Relaxed structures from a DFT study of these cases:
- bulk polar (Pca21) Hf0.5Zr0.5O2; ordered alloy, stress-free
- bulk tetragonal MoSi2; stress-free
- a shorted capacitor of polar (Pca21) Hf0.5Zr0.5O2 (001) between Si-ended MoSi2(001) electrodes; 8 cation planes thick, ordered alloy, tetragonal MoSi2 strained to fit the film, abrupt single-domain model

They can include metastable forms, forms that only their symmetry keeps from distorting, and reference structures, such as a clean host or a free molecule. Many lattices were held, and may come from another functional. Learned potentials proposed many of the starting structures, and made any amorphous part.

A periodic stack of film and electrode (16 Hf, 15 Mo, 64 O, 30 Si and 16 Zr atoms), relaxed in r2SCAN+rVV10 with its third lattice vector free:
141
Lattice="5.2469 5.0351 0 -5.2438 5.0351 0 0.9526 2.3811 32.822" pbc="T T T"
Hf -0.154 4.892 0.065
O 3.379 5.933 0.639
O 0.758 6.623 0.604
O 0.744 1.576 0.731
O -1.797 6.021 0.795
O -3.848 3.998 1.005
O -1.192 3.529 1.218
O 1.376 3.982 1.259
O -1.228 8.647 1.258
Hf 0.15 7.588 2.436
Hf 0.191 2.577 2.523
Zr -2.459 4.948 2.476
Zr 2.799 4.91 2.541
O 1.932 6.659 3.123
O -0.668 5.913 3.206
O 4.55 5.928 3.208
O -3.314 6.631 3.214
O -1.389 3.571 3.738
O 1.194 8.984 3.66
O 1.232 3.952 3.777
O -1.38 8.566 3.764
Hf -0.17 4.905 5.036
Zr 2.458 7.592 4.998
Hf -0.157 9.936 5.012
Zr -2.783 7.603 5.059
O 0.68 1.577 5.718
O -1.923 5.878 5.698
O 3.305 5.866 5.661
O 0.691 6.615 5.704
O 1.393 8.978 6.241
O -1.221 3.522 6.276
O 1.378 3.945 6.294
O -1.209 8.577 6.289
Zr -2.448 4.917 7.548
Hf 0.184 7.607 7.542
Hf 0.173 2.581 7.559
Zr 2.797 4.92 7.56
O -0.67 5.899 8.221
O 4.573 5.896 8.223
O -3.295 6.654 8.195
O 1.958 6.656 8.196
O -1.369 3.545 8.809
O 1.228 3.962 8.817
O -1.368 8.572 8.813
O 1.238 8.988 8.793
Hf -0.18 4.92 10.08
Zr -2.789 7.596 10.082
Zr 2.461 7.614 10.084
Hf -0.153 9.929 10.061
O 0.64 1.611 10.697
O -1.956 5.868 10.714
O 3.328 5.87 10.741
O 0.678 6.654 10.692
O -1.253 3.543 11.336
O 1.372 3.96 11.342
O -1.209 8.566 11.341
O 1.385 9.003 11.347
Hf 0.133 2.569 12.545
Zr 2.828 4.902 12.58
Hf 0.205 7.581 12.576
Zr -2.424 4.91 12.674
O -0.592 5.81 13.121
O -3.311 6.713 13.112
O 2.025 6.667 13.118
O 4.635 5.872 13.354
O -1.319 3.452 13.88
O 1.221 3.939 13.884
O -1.34 8.52 13.855
O 1.248 8.957 13.896
Zr -2.857 7.591 14.972
Zr 2.455 7.48 15.079
Hf -0.238 4.859 15.17
O -2.13 5.67 15.195
Hf -0.212 9.809 15.174
O 0.649 6.624 15.483
O 3.291 5.709 15.703
O -4.328 6.374 16.145
O -1.448 3.395 16.441
O 1.201 3.773 16.42
O -1.34 8.32 16.36
O 1.255 8.811 16.474
Zr -2.719 5.217 17.257
O -0.713 5.593 17.334
Hf 0.137 7.355 17.538
Hf -0.108 2.495 17.623
Zr 2.723 4.477 17.692
O 4.681 5.447 17.997
O 1.954 6.4 18.035
Si -1.543 7.614 19.648
Si 2.839 9.192 19.63
Si 2.118 6.645 19.72
Si -0.257 10.406 19.684
Si 1.028 3.518 19.757
Mo 4.305 7.434 20.814
Mo 0.599 8.449 20.844
Mo 2.925 4.526 21.043
Mo -3.303 6.369 21.008
Mo -0.196 5.472 21.108
O 2.456 7.891 21.818
Si 0.881 3.464 22.3
Si -2.219 4.509 22.327
Si -1.308 7.451 22.284
Si -0.196 10.482 22.297
Si 1.778 6.355 22.413
Si 2.978 4.447 23.65
Si -0.218 5.434 23.647
Si -3.357 6.45 23.623
Si 4.164 7.446 23.713
Si 0.705 8.485 23.698
Mo 0.887 3.439 24.944
Mo 1.89 6.471 24.902
Mo -1.273 7.451 24.947
Mo 2.947 9.459 24.883
Mo -0.186 10.476 24.947
Si 2.952 4.427 26.238
Si -0.208 5.439 26.236
Si -3.333 6.453 26.233
Si 3.995 7.48 26.227
Si 0.868 8.467 26.233
Si 1.89 6.4 27.49
Si -0.23 10.481 27.511
Si 0.873 3.452 27.568
Si -1.235 7.46 27.582
Si 2.959 9.483 27.561
Mo 3.99 7.464 28.723
Mo 2.955 4.452 28.829
Mo -0.19 5.425 28.791
Mo -3.288 6.465 28.808
Mo 0.819 8.453 28.808
Si 1.948 6.514 29.953
Si -0.04 10.536 30.003
Si 0.734 3.33 30.138
Si 2.818 9.419 30.145
Si -1.326 7.438 30.274
O -1.924 8.81 31.09
O 2.078 6.294 31.601
O -0.758 6.523 31.606
O -0.213 10.837 31.639
Zr 3.432 4.962 32.78
Hf 5.989 7.373 32.801
Zr 3.461 9.983 32.761
